Relaxed structures from a DFT study of these cases:
- the reaction O-H* + MoO2Cl2 → O-MoO2Cl* + HCl at a full inhibitor layer of acetylacetone (enol) (bound by Hacac + OH* → C5H7O2* + H2O; 3.3 per nm²), less one molecule per cell, on amorphous HfO2 with 6.7 OH per nm²
- MoO2Cl2 adsorbed on a full inhibitor layer of acetylacetone (enol) (bound by Hacac + OH* → C5H7O2* + H2O; 3.3 per nm²), less one molecule per cell, on amorphous HfO2 with 6.7 OH per nm²
- the reaction MoO2Cl2 → MoO2Cl* + Cl* at a full inhibitor layer of acetylacetone (enol) (bound by Hacac + OH* → C5H7O2* + H2O; 3.3 per nm²), less one molecule per cell, on amorphous HfO2 with 6.7 OH per nm²
- the reaction MoO2Cl2 → MoO2Cl* + Cl* at a full inhibitor layer of acetylacetone (enol) (bound by Hacac + OH* → C5H7O2* + H2O; 3.3 per nm²) on amorphous HfO2 with 6.7 OH per nm²
- MoO2Cl2 adsorbed on a full inhibitor layer of acetylacetone (enol) (bound by Hacac + OH* → C5H7O2* + H2O; 3.3 per nm²) on amorphous HfO2 with 6.7 OH per nm²
- the reaction O-H* + MoO2Cl2 → O-MoO2Cl* + HCl at a full inhibitor layer of acetylacetone (enol) (bound by Hacac + OH* → C5H7O2* + H2O; 3.3 per nm²) on amorphous HfO2 with 6.7 OH per nm²

They can include metastable forms and reference structures, such as a clean host or a free molecule. Learned potentials proposed many of the starting structures, and made any amorphous part.

A slab (C15Cl2H32Hf28MoO68), relaxed in r2SCAN+rVV10 with the first 49 atoms held:
146
Lattice="11.0452 0 0 -0.3012 10.8186 0 0 0 30" pbc="T T F"
H 3.936 6.808 6
O 4.147 7.473 6.655
H 0.503 1.544 7.021
H 2.618 3.776 7.005
O 1.034 0.885 7.479
O 1.971 3.436 7.627
H 6.892 8.544 7.691
O 1.544 9.102 7.87
O 9.528 8.735 8.066
Hf 3.057 7.979 8.209
H 4.377 10.627 8.22
O 2.018 6.307 8.3
O 4.565 9.685 8.312
O 6.901 8.257 8.61
Hf -0.088 9.996 8.559
O 10.165 4.413 8.75
Hf 2.333 1.742 8.914
O 4.261 1.958 8.916
Hf 1.026 4.792 8.981
H 6.879 6.044 8.958
O 9.872 0.572 9.287
O 6.962 5.309 9.578
O 7.571 2.533 9.751
Hf 8.725 8.243 9.782
O 1.72 0.124 9.932
Hf 5.617 9.168 10.042
O 1.548 3.061 10.13
Hf 8.717 4.309 10.109
O 3.958 7.954 10.117
Hf 5.618 2.347 10.356
O 9.403 6.454 10.389
O 10.53 9.066 10.431
O 5.564 0.263 10.567
Hf 8.797 1.012 10.78
O 7.66 9.826 10.836
O 0.983 5.385 10.872
O 5.046 4.194 10.951
O 6.887 7.56 10.973
O 9.74 2.813 11.216
Hf 6.206 5.764 11.69
O 1.466 8.172 11.661
Hf 0.733 10.249 11.7
Hf -0.152 6.857 11.828
Hf 0.517 3.438 11.92
O 7.726 4.499 11.956
O 4.279 2.079 12.061
O 6.846 1.814 12.203
Hf 3.387 7.977 12.179
O 5.192 9.052 12.168
O 9.966 0.18 12.256
O 0.999 1.492 12.346
O 4.188 6.152 12.38
O 10.267 5.041 12.604
O 2.79 10.192 12.588
Hf 5.144 0.319 12.691
Hf 4.05 3.935 12.831
O 9.396 8.124 12.792
Hf 7.366 8.718 12.755
O 2.061 4.098 13.171
O 6.811 6.875 13.434
Hf 7.422 3.183 13.568
O 5.803 4.385 13.605
O 6.683 10.464 13.561
O 0.424 9.907 13.708
O 0.424 6.842 13.883
Hf 10.749 1.073 13.978
O -0.032 3.143 14.178
O 8.837 1.793 14.258
O 3.028 8.103 14.26
O 4.381 0.164 14.632
O 3.828 2.757 14.597
Hf 10.278 5.113 14.588
Hf 10.132 8.615 14.711
Hf 2.218 10.109 14.72
O 8.273 4.721 14.882
O 7.9 8.687 14.921
O 1.561 1.187 15.035
O 6.481 1.938 15.009
Hf 1.92 3.294 15.083
H 5.121 6.111 15.07
Hf 7.85 0.267 15.226
O 3.263 5.23 15.331
Hf 7.522 6.643 15.31
Hf 1.892 6.824 15.359
O 9.574 10.525 15.365
O 9.569 6.83 15.547
O 0.821 5.012 15.806
O 0.955 8.616 15.811
O 5.562 6.254 15.93
Hf 4.799 1.645 16.04
H 5.502 9.843 16.333
H 6.436 3.829 16.397
O 5.969 10.664 16.526
O 5.585 3.626 16.799
O 2.852 10.794 16.843
O 3.098 3.062 16.93
Hf 4.169 5.074 17.103
O 8.268 1.676 17.157
O 2.769 6.753 17.302
H 0.274 10.495 17.34
O 7.7 6.92 17.423
Cl 0.163 2.411 17.455
H 9.191 9.456 17.634
H 2.724 2.852 17.796
O 9.368 4.591 17.986
H 2.789 7.421 17.988
C 2.276 10.773 18.005
C 8.573 7.485 18.133
H 0.968 9.078 18.073
H 7.485 9.336 18.077
O 5.073 1.473 18.212
C 0.918 10.166 18.154
C 8.483 8.971 18.32
Mo 9.041 2.592 18.385
O 5.191 6.269 18.587
C 9.966 5.466 18.729
C 9.634 6.81 18.775
O 3.352 4.377 19.027
H 0.877 4.668 18.956
H 0.479 10.456 19.108
C 3.185 0.44 19.157
C 4.459 1.036 19.215
H 8.772 9.278 19.326
H 10.265 7.425 19.405
O 9.473 1.534 19.622
Cl 7.342 3.591 19.623
C 0.045 4.985 19.59
H 6.145 8.275 19.839
C 5.247 6.344 19.85
H 2.671 0.259 20.091
H 10.778 4.113 20.175
C 3.593 4.589 20.262
H 0.388 5.762 20.27
H 7.209 6.96 20.331
C 6.193 7.355 20.422
H 6.135 0.737 20.48
C 5.136 1.172 20.549
C 4.501 5.536 20.72
H 5.285 2.228 20.781
H 2.532 2.816 20.797
C 2.807 3.77 21.245
H 4.574 0.691 21.347
H 1.883 4.296 21.5
H 5.993 7.559 21.472
H 4.638 5.654 21.786
H 3.362 3.61 22.169

A slab (C15H32Hf28O66), relaxed in r2SCAN+rVV10 with the first 49 atoms held:
141
Lattice="11.0452 0 0 -0.3012 10.8186 0 0 0 30" pbc="T T F"
H 3.936 6.808 6
O 4.147 7.473 6.655
H 0.503 1.544 7.021
H 2.618 3.776 7.005
O 1.034 0.885 7.479
O 1.971 3.436 7.627
H 6.892 8.544 7.691
O 1.544 9.102 7.87
O 9.528 8.735 8.066
Hf 3.057 7.979 8.209
H 4.377 10.627 8.22
O 2.018 6.307 8.3
O 4.565 9.685 8.312
O 6.901 8.257 8.61
Hf -0.088 9.996 8.559
O 10.165 4.413 8.75
Hf 2.333 1.742 8.914
O 4.261 1.958 8.916
Hf 1.026 4.792 8.981
H 6.879 6.044 8.958
O 9.872 0.572 9.287
O 6.962 5.309 9.578
O 7.571 2.533 9.751
Hf 8.725 8.243 9.782
O 1.72 0.124 9.932
Hf 5.617 9.168 10.042
O 1.548 3.061 10.13
Hf 8.717 4.309 10.109
O 3.958 7.954 10.117
Hf 5.618 2.347 10.356
O 9.403 6.454 10.389
O 10.53 9.066 10.431
O 5.564 0.263 10.567
Hf 8.797 1.012 10.78
O 7.66 9.826 10.836
O 0.983 5.385 10.872
O 5.046 4.194 10.951
O 6.887 7.56 10.973
O 9.74 2.813 11.216
Hf 6.206 5.764 11.69
O 1.466 8.172 11.661
Hf 0.733 10.249 11.7
Hf -0.152 6.857 11.828
Hf 0.517 3.438 11.92
O 7.726 4.499 11.956
O 4.279 2.079 12.061
O 6.846 1.814 12.203
Hf 3.387 7.977 12.179
O 5.192 9.052 12.168
O 9.976 0.18 12.26
O 1.014 1.496 12.361
O 4.185 6.155 12.38
O 10.287 5.044 12.597
O 2.797 10.202 12.606
Hf 5.13 0.314 12.682
Hf 7.366 8.684 12.747
Hf 4.056 3.938 12.82
O 9.417 8.115 12.773
O 2.066 4.099 13.157
O 6.808 6.869 13.478
O 6.665 10.457 13.494
Hf 7.424 3.198 13.587
O 5.797 4.372 13.599
O 0.441 9.924 13.721
O 0.396 6.862 13.905
Hf 10.761 1.083 13.984
O -0.037 3.157 14.185
O 8.847 1.782 14.277
O 3.003 8.111 14.261
O 3.846 2.77 14.614
Hf 10.257 5.14 14.579
O 4.41 0.168 14.666
Hf 10.123 8.622 14.707
Hf 2.231 10.116 14.741
O 8.289 4.768 14.761
O 7.941 8.748 14.818
H 5.05 6.304 15.045
Hf 7.871 0.186 15.123
O 1.53 1.223 15.1
O 6.525 1.927 15.055
Hf 1.922 3.323 15.062
O 3.221 5.252 15.302
Hf 7.503 6.676 15.427
Hf 1.863 6.846 15.367
O 9.6 10.539 15.396
O 9.556 6.863 15.613
O 0.786 4.981 15.841
O 0.965 8.652 15.835
O 5.479 6.351 15.918
Hf 4.829 1.674 16.04
O 6.225 10.807 16.649
H 6.472 3.93 16.786
O 3.163 0.058 16.883
O 3.047 3.103 16.928
O 5.542 3.664 16.87
H 6.082 9.914 16.986
Hf 4.134 5.117 17.064
H 0.512 0.107 17.229
O 7.703 5.335 17.205
O 7.432 7.998 17.212
O 2.773 6.827 17.263
H 2.67 2.925 17.8
H 0.768 9.427 17.891
C 2.494 0.199 17.979
H 2.637 7.41 18.01
C 0.794 10.506 18.054
O 5.074 1.509 18.234
C 8.164 7.95 18.249
H 9.149 9.817 18.19
C 8.29 5.509 18.314
H 9.367 3.697 18.555
O 5.165 6.269 18.624
C 8.646 6.766 18.816
O 3.116 4.579 18.947
C 8.493 9.273 18.878
H 7.591 9.878 18.984
H 0.337 10.764 19.008
C 3.014 0.815 19.12
H 7.703 3.63 19.118
C 8.596 4.26 19.09
C 4.307 1.36 19.215
H 5.491 8.783 19.407
C 4.709 6.835 19.661
H 9.216 6.821 19.733
H 8.995 9.171 19.84
H 2.398 0.81 20.008
C 2.844 5.276 19.976
H 8.94 4.467 20.102
H 0.784 4.852 20.204
C 5.479 8.01 20.181
C 3.544 6.426 20.336
H 6.517 7.715 20.346
C 4.83 1.822 20.547
H 5.009 2.899 20.492
H 5.794 1.346 20.735
C 1.695 4.785 20.805
H 1.846 3.728 21.036
H 5.053 8.418 21.095
H 3.245 6.963 21.225
H 4.149 1.608 21.368
H 1.565 5.352 21.725

A slab (C15ClH31Hf28MoO68), relaxed in r2SCAN+rVV10 with the first 49 atoms held:
144
Lattice="11.0452 0 0 -0.3012 10.8186 0 0 0 30" pbc="T T F"
H 3.936 6.808 6
O 4.147 7.473 6.655
H 0.503 1.544 7.021
H 2.618 3.776 7.005
O 1.034 0.885 7.479
O 1.971 3.436 7.627
H 6.892 8.544 7.691
O 1.544 9.102 7.87
O 9.528 8.735 8.066
Hf 3.057 7.979 8.209
H 4.377 10.627 8.22
O 2.018 6.307 8.3
O 4.565 9.685 8.312
O 6.901 8.257 8.61
Hf -0.088 9.996 8.559
O 10.165 4.413 8.75
Hf 2.333 1.742 8.914
O 4.261 1.958 8.916
Hf 1.026 4.792 8.981
H 6.879 6.044 8.958
O 9.872 0.572 9.287
O 6.962 5.309 9.578
O 7.571 2.533 9.751
Hf 8.725 8.243 9.782
O 1.72 0.124 9.932
Hf 5.617 9.168 10.042
O 1.548 3.061 10.13
Hf 8.717 4.309 10.109
O 3.958 7.954 10.117
Hf 5.618 2.347 10.356
O 9.403 6.454 10.389
O 10.53 9.066 10.431
O 5.564 0.263 10.567
Hf 8.797 1.012 10.78
O 7.66 9.826 10.836
O 0.983 5.385 10.872
O 5.046 4.194 10.951
O 6.887 7.56 10.973
O 9.74 2.813 11.216
Hf 6.206 5.764 11.69
O 1.466 8.172 11.661
Hf 0.733 10.249 11.7
Hf -0.152 6.857 11.828
Hf 0.517 3.438 11.92
O 7.726 4.499 11.956
O 4.279 2.079 12.061
O 6.846 1.814 12.203
Hf 3.387 7.977 12.179
O 5.192 9.052 12.168
O 9.947 0.171 12.275
O 0.978 1.484 12.32
O 4.184 6.145 12.359
O 10.277 5.048 12.616
O 2.796 10.204 12.593
Hf 5.163 0.321 12.674
Hf 7.377 8.685 12.728
O 9.419 8.113 12.763
Hf 4.038 3.94 12.856
O 2.052 4.022 13.212
O 6.826 6.867 13.479
O 6.693 10.452 13.475
Hf 7.439 3.194 13.579
O 5.796 4.338 13.627
O 0.441 9.898 13.7
O 0.393 6.873 13.882
Hf 10.769 1.08 13.974
O -0.056 3.149 14.191
O 8.855 1.776 14.281
O 3.072 8.111 14.252
O 4.451 0.138 14.638
Hf 10.239 5.11 14.598
O 3.815 2.769 14.747
Hf 10.133 8.633 14.688
Hf 2.258 10.138 14.7
O 8.26 4.77 14.841
O 7.955 8.76 14.794
O 1.609 1.165 14.96
O 6.542 1.858 14.978
Hf 7.898 0.17 15.114
O 3.322 5.396 15.127
H 4.904 7.147 15.102
Hf 1.883 3.263 15.19
Hf 1.845 6.84 15.283
Hf 7.515 6.746 15.432
O 9.626 10.534 15.388
O 9.559 6.876 15.609
O 0.837 5.054 15.767
O 1.012 8.644 15.8
O 5.403 6.85 15.884
Hf 4.9 1.612 16.03
O 6.535 0.023 16.65
O 5.619 3.633 16.601
H 6.565 3.834 16.58
Hf 4.391 5.208 16.735
O 3.228 0.173 16.852
O 0.517 2.525 16.877
O 3.048 3.564 17.086
H 6.125 9.978 17.065
O 7.194 5.565 17.243
O 7.556 8.183 17.198
H 0.574 0.097 17.282
O 2.567 6.591 17.363
H 0.183 7.56 17.68
H 0.993 9.424 17.777
H 2.554 3.542 17.923
O 9.861 4.49 17.873
C 2.568 0.274 17.966
C 0.923 10.474 18.043
O 5.097 1.672 18.207
Mo 10.924 3.239 18.336
C 7.951 8.04 18.394
C 7.566 5.632 18.469
C 2.036 6.856 18.513
C 0.575 7.102 18.586
H 9.155 9.776 18.571
H 7.595 3.506 18.707
H 0.085 6.127 18.673
O 4.644 5.722 18.764
H 0.481 10.602 19.029
C 3.062 0.91 19.099
C 8.028 6.807 19.053
C 8.331 9.301 19.111
H 7.503 10.014 19.082
C 4.322 1.515 19.188
O 1.197 3.928 19.209
C 7.394 4.399 19.294
H 0.313 7.694 19.462
H 6.352 4.346 19.61
Cl 9.782 1.738 19.651
C 4.083 6.326 19.744
C 2.801 6.856 19.677
H 2.445 0.891 19.987
H 8.376 6.778 20.076
H 8.63 9.13 20.144
H 8.034 4.413 20.175
C 4.784 2.055 20.511
H 5.869 1.991 20.58
H 4.506 3.114 20.554
H 2.34 7.21 20.588
H 5.844 6.849 20.789
C 4.872 6.401 21.011
H 4.312 1.551 21.352
H 5.069 5.393 21.384
H 4.361 6.975 21.779

A slab (C15H32Hf28O66), relaxed in r2SCAN+rVV10 with the first 49 atoms held:
141
Lattice="11.0452 0 0 -0.3012 10.8186 0 0 0 30" pbc="T T F"
H 3.936 6.808 6
O 4.147 7.473 6.655
H 0.503 1.544 7.021
H 2.618 3.776 7.005
O 1.034 0.885 7.479
O 1.971 3.436 7.627
H 6.892 8.544 7.691
O 1.544 9.102 7.87
O 9.528 8.735 8.066
Hf 3.057 7.979 8.209
H 4.377 10.627 8.22
O 2.018 6.307 8.3
O 4.565 9.685 8.312
O 6.901 8.257 8.61
Hf -0.088 9.996 8.559
O 10.165 4.413 8.75
Hf 2.333 1.742 8.914
O 4.261 1.958 8.916
Hf 1.026 4.792 8.981
H 6.879 6.044 8.958
O 9.872 0.572 9.287
O 6.962 5.309 9.578
O 7.571 2.533 9.751
Hf 8.725 8.243 9.782
O 1.72 0.124 9.932
Hf 5.617 9.168 10.042
O 1.548 3.061 10.13
Hf 8.717 4.309 10.109
O 3.958 7.954 10.117
Hf 5.618 2.347 10.356
O 9.403 6.454 10.389
O 10.53 9.066 10.431
O 5.564 0.263 10.567
Hf 8.797 1.012 10.78
O 7.66 9.826 10.836
O 0.983 5.385 10.872
O 5.046 4.194 10.951
O 6.887 7.56 10.973
O 9.74 2.813 11.216
Hf 6.206 5.764 11.69
O 1.466 8.172 11.661
Hf 0.733 10.249 11.7
Hf -0.152 6.857 11.828
Hf 0.517 3.438 11.92
O 7.726 4.499 11.956
O 4.279 2.079 12.061
O 6.846 1.814 12.203
Hf 3.387 7.977 12.179
O 5.192 9.052 12.168
O 9.976 0.18 12.26
O 1.014 1.497 12.36
O 4.185 6.155 12.38
O 10.287 5.044 12.597
O 2.797 10.203 12.607
Hf 5.131 0.315 12.682
Hf 7.366 8.684 12.747
Hf 4.056 3.937 12.821
O 9.416 8.114 12.774
O 2.066 4.098 13.157
O 6.807 6.869 13.478
O 6.665 10.457 13.494
Hf 7.424 3.198 13.587
O 5.798 4.372 13.599
O 0.441 9.923 13.721
O 0.396 6.862 13.906
Hf 10.761 1.083 13.983
O -0.037 3.157 14.186
O 8.847 1.782 14.277
O 3.003 8.111 14.261
O 3.846 2.769 14.614
Hf 10.258 5.14 14.58
O 4.41 0.168 14.666
Hf 10.122 8.622 14.708
Hf 2.232 10.117 14.74
O 8.29 4.768 14.761
O 7.94 8.748 14.819
H 5.049 6.307 15.049
Hf 7.871 0.186 15.123
O 1.529 1.223 15.1
O 6.526 1.928 15.056
Hf 1.922 3.323 15.062
O 3.221 5.252 15.302
Hf 7.502 6.674 15.427
Hf 1.863 6.847 15.368
O 9.599 10.54 15.396
O 9.556 6.863 15.613
O 0.787 4.982 15.842
O 0.965 8.651 15.836
O 5.48 6.35 15.921
Hf 4.831 1.673 16.04
O 6.223 10.81 16.648
H 6.472 3.93 16.791
O 3.162 0.059 16.883
O 3.047 3.102 16.928
O 5.542 3.663 16.872
H 6.076 9.918 16.988
Hf 4.132 5.115 17.065
H 0.509 0.139 17.226
O 7.705 5.333 17.205
O 7.432 7.995 17.214
O 2.781 6.833 17.259
H 2.668 2.925 17.799
H 0.753 9.446 17.865
C 2.49 0.206 17.977
H 2.649 7.421 18.005
C 0.787 10.522 18.046
O 5.073 1.507 18.236
C 8.167 7.947 18.249
H 9.153 9.813 18.197
C 8.298 5.506 18.31
H 9.372 3.691 18.538
O 5.166 6.255 18.632
C 8.654 6.764 18.812
O 3.097 4.586 18.94
C 8.493 9.27 18.881
H 7.59 9.876 18.981
H 0.33 10.77 19.003
C 3.007 0.826 19.117
H 7.717 3.631 19.125
C 8.611 4.258 19.083
C 4.301 1.367 19.215
H 5.517 8.762 19.438
C 4.713 6.82 19.67
H 9.227 6.819 19.728
H 8.99 9.168 19.845
H 2.386 0.828 20.002
C 2.823 5.287 19.966
H 8.97 4.464 20.09
H 0.752 4.917 20.168
C 5.497 7.981 20.202
C 3.538 6.426 20.336
H 6.531 7.672 20.363
C 4.82 1.835 20.546
H 5.037 2.904 20.476
H 5.764 1.328 20.758
C 1.654 4.818 20.779
H 1.772 3.755 20.999
H 5.076 8.384 21.122
H 3.239 6.964 21.224
H 4.119 1.657 21.36
H 1.529 5.378 21.703

A slab (C15Cl2H32Hf28MoO68), relaxed in r2SCAN+rVV10 with the first 49 atoms held:
146
Lattice="11.0452 0 0 -0.3012 10.8186 0 0 0 30" pbc="T T F"
H 3.936 6.808 6
O 4.147 7.473 6.655
H 0.503 1.544 7.021
H 2.618 3.776 7.005
O 1.034 0.885 7.479
O 1.971 3.436 7.627
H 6.892 8.544 7.691
O 1.544 9.102 7.87
O 9.528 8.735 8.066
Hf 3.057 7.979 8.209
H 4.377 10.627 8.22
O 2.018 6.307 8.3
O 4.565 9.685 8.312
O 6.901 8.257 8.61
Hf -0.088 9.996 8.559
O 10.165 4.413 8.75
Hf 2.333 1.742 8.914
O 4.261 1.958 8.916
Hf 1.026 4.792 8.981
H 6.879 6.044 8.958
O 9.872 0.572 9.287
O 6.962 5.309 9.578
O 7.571 2.533 9.751
Hf 8.725 8.243 9.782
O 1.72 0.124 9.932
Hf 5.617 9.168 10.042
O 1.548 3.061 10.13
Hf 8.717 4.309 10.109
O 3.958 7.954 10.117
Hf 5.618 2.347 10.356
O 9.403 6.454 10.389
O 10.53 9.066 10.431
O 5.564 0.263 10.567
Hf 8.797 1.012 10.78
O 7.66 9.826 10.836
O 0.983 5.385 10.872
O 5.046 4.194 10.951
O 6.887 7.56 10.973
O 9.74 2.813 11.216
Hf 6.206 5.764 11.69
O 1.466 8.172 11.661
Hf 0.733 10.249 11.7
Hf -0.152 6.857 11.828
Hf 0.517 3.438 11.92
O 7.726 4.499 11.956
O 4.279 2.079 12.061
O 6.846 1.814 12.203
Hf 3.387 7.977 12.179
O 5.192 9.052 12.168
O 9.976 0.177 12.219
O 1.004 1.486 12.33
O 4.177 6.145 12.367
Hf 5.206 0.315 12.623
O 10.28 5.036 12.582
O 2.783 10.22 12.63
Hf 4.064 3.945 12.816
Hf 7.403 8.686 12.797
O 9.4 8.112 12.855
O 2.074 4.076 13.152
O 6.794 6.851 13.435
Hf 7.424 3.196 13.594
O 5.792 4.361 13.618
O 6.657 10.44 13.604
O 0.384 9.873 13.719
Hf 10.718 1.061 13.936
O 0.464 6.819 13.9
O -0.034 3.122 14.161
O 8.809 1.766 14.26
O 3.053 8.109 14.252
O 3.847 2.687 14.599
Hf 10.295 5.093 14.564
O 4.444 0.049 14.687
Hf 2.116 10.096 14.738
O 8.298 4.675 14.796
Hf 10.11 8.603 14.922
O 1.521 1.204 15.014
Hf 1.923 3.301 15.039
O 7.87 8.648 14.966
O 6.497 1.943 15.087
H 5.017 6.497 15.121
H 4.759 10.287 15.197
Hf 7.878 0.253 15.287
O 3.26 5.224 15.262
Hf 7.518 6.601 15.343
Hf 1.933 6.823 15.344
O 9.559 10.542 15.287
O 9.545 6.732 15.47
O 0.834 4.949 15.827
O 1.05 8.668 15.83
O 5.51 6.407 15.954
Hf 4.821 1.781 16.105
O 5.797 10.595 16.442
O 3.063 0.204 16.845
H 6.502 3.863 16.823
O 3.089 3.119 16.903
O 5.562 3.659 16.916
Hf 4.136 5.161 17.075
H 0.501 1.277 17.249
O 2.96 6.953 17.182
O 9.745 8.502 17.223
O 7.727 5.91 17.298
H 0.207 10.356 17.255
Cl 8.351 0.916 17.744
H 3.239 7.73 17.692
C 0.863 0.405 17.805
H 2.691 2.998 17.778
C 2.344 0.51 17.87
O 6.967 8.591 17.923
C 10.087 7.824 18.223
Mo 5.945 9.899 18.188
O 5.082 1.309 18.272
C 8.49 5.776 18.311
H 1.02 8.628 18.359
H 8.556 3.654 18.488
O 4.414 9.188 18.452
O 5.239 5.993 18.716
C 9.501 6.632 18.736
H 0.409 0.434 18.792
O 2.919 4.707 18.792
C 2.882 1.083 19.042
C 0.223 8.32 19.034
C 8.25 4.514 19.094
C 4.202 1.485 19.2
H 7.18 4.398 19.273
H -0.089 9.194 19.61
H 9.969 6.298 19.652
H 0.602 7.57 19.724
H 2.193 1.273 19.853
C 2.758 5.29 19.925
C 4.957 6.355 19.898
H 8.793 4.484 20.036
H 0.659 5.032 19.977
H 4.755 3.281 20.129
H 6.818 7.385 20.073
C 4.645 2.228 20.413
Cl 6.517 10.423 20.398
C 3.694 6.145 20.486
H 5.625 1.872 20.726
C 1.508 4.916 20.654
C 6.066 6.932 20.716
H 1.556 3.857 20.92
H 3.93 2.157 21.23
H 6.539 6.114 21.269
H 5.698 7.657 21.44
H 3.509 6.547 21.472
H 1.354 5.505 21.556

A slab (C15Cl2H32Hf28MoO68), relaxed in r2SCAN+rVV10 with the first 49 atoms held:
146
Lattice="11.0452 0 0 -0.3012 10.8186 0 0 0 30" pbc="T T F"
H 3.936 6.808 6
O 4.147 7.473 6.655
H 0.503 1.544 7.021
H 2.618 3.776 7.005
O 1.034 0.885 7.479
O 1.971 3.436 7.627
H 6.892 8.544 7.691
O 1.544 9.102 7.87
O 9.528 8.735 8.066
Hf 3.057 7.979 8.209
H 4.377 10.627 8.22
O 2.018 6.307 8.3
O 4.565 9.685 8.312
O 6.901 8.257 8.61
Hf -0.088 9.996 8.559
O 10.165 4.413 8.75
Hf 2.333 1.742 8.914
O 4.261 1.958 8.916
Hf 1.026 4.792 8.981
H 6.879 6.044 8.958
O 9.872 0.572 9.287
O 6.962 5.309 9.578
O 7.571 2.533 9.751
Hf 8.725 8.243 9.782
O 1.72 0.124 9.932
Hf 5.617 9.168 10.042
O 1.548 3.061 10.13
Hf 8.717 4.309 10.109
O 3.958 7.954 10.117
Hf 5.618 2.347 10.356
O 9.403 6.454 10.389
O 10.53 9.066 10.431
O 5.564 0.263 10.567
Hf 8.797 1.012 10.78
O 7.66 9.826 10.836
O 0.983 5.385 10.872
O 5.046 4.194 10.951
O 6.887 7.56 10.973
O 9.74 2.813 11.216
Hf 6.206 5.764 11.69
O 1.466 8.172 11.661
Hf 0.733 10.249 11.7
Hf -0.152 6.857 11.828
Hf 0.517 3.438 11.92
O 7.726 4.499 11.956
O 4.279 2.079 12.061
O 6.846 1.814 12.203
Hf 3.387 7.977 12.179
O 5.192 9.052 12.168
O 9.983 0.181 12.217
O 1.014 1.488 12.343
O 4.175 6.146 12.367
Hf 5.213 0.319 12.623
O 10.283 5.036 12.581
O 2.779 10.218 12.634
Hf 4.06 3.947 12.817
Hf 7.401 8.683 12.798
O 9.399 8.112 12.859
O 2.071 4.077 13.158
O 6.789 6.851 13.43
Hf 7.424 3.195 13.592
O 5.791 4.36 13.619
O 6.663 10.438 13.602
O 0.386 9.874 13.719
Hf 10.722 1.064 13.942
O 0.458 6.822 13.902
O -0.032 3.124 14.166
O 8.812 1.766 14.257
O 3.043 8.111 14.256
O 3.839 2.689 14.594
Hf 10.299 5.099 14.564
O 4.449 0.052 14.676
Hf 2.118 10.09 14.732
O 8.308 4.677 14.773
Hf 10.102 8.599 14.921
Hf 1.92 3.299 15.049
O 7.868 8.641 14.971
O 1.51 1.194 15.06
O 6.499 1.937 15.076
H 5.009 6.558 15.134
H 4.758 10.289 15.189
Hf 7.88 0.254 15.284
O 3.26 5.235 15.265
Hf 7.519 6.584 15.337
O 9.558 10.544 15.28
Hf 1.922 6.824 15.355
O 9.549 6.735 15.493
O 0.835 4.952 15.831
O 1.029 8.666 15.833
O 5.51 6.441 15.958
Hf 4.823 1.793 16.1
O 5.798 10.594 16.449
O 3.165 0.232 16.848
H 6.51 3.893 16.831
O 3.099 3.132 16.904
O 5.568 3.683 16.887
Hf 4.143 5.176 17.071
H 0.515 0.245 17.158
O 2.969 6.979 17.176
O 9.651 8.634 17.249
O 7.736 5.847 17.258
Cl 8.348 0.939 17.736
H 3.233 7.757 17.692
H 2.696 2.989 17.773
C 2.488 0.416 17.927
H 0.822 9.624 17.9
O 6.93 8.618 18.006
C 0.81 10.711 18.003
Mo 5.912 9.944 18.209
O 5.155 1.372 18.265
H 8.755 3.634 18.303
C 8.537 5.752 18.26
C 9.552 8.122 18.38
O 4.377 9.242 18.471
O 5.266 5.977 18.721
O 2.908 4.756 18.773
C 9.353 6.747 18.753
H 0.632 0.182 18.931
C 2.968 1.138 19.041
C 8.457 4.438 18.981
C 4.267 1.603 19.176
H 7.417 4.237 19.256
H 9.487 10.059 19.296
C 9.686 9.032 19.586
H 0.618 5.485 19.823
H 9.718 6.54 19.754
H 2.279 1.293 19.86
H 9.086 4.4 19.869
C 2.722 5.404 19.868
C 4.964 6.377 19.886
H 4.963 3.414 19.968
H 10.699 8.955 19.993
H 6.859 7.33 20.084
C 4.698 2.42 20.343
C 3.676 6.232 20.437
H 8.99 8.735 20.37
Cl 6.446 10.507 20.424
C 1.399 5.17 20.521
H 1.257 4.099 20.687
C 6.069 6.937 20.721
H 5.602 1.988 20.774
H 3.919 2.515 21.097
H 6.485 6.123 21.326
H 3.471 6.682 21.398
H 5.707 7.708 21.399
H 1.293 5.706 21.462
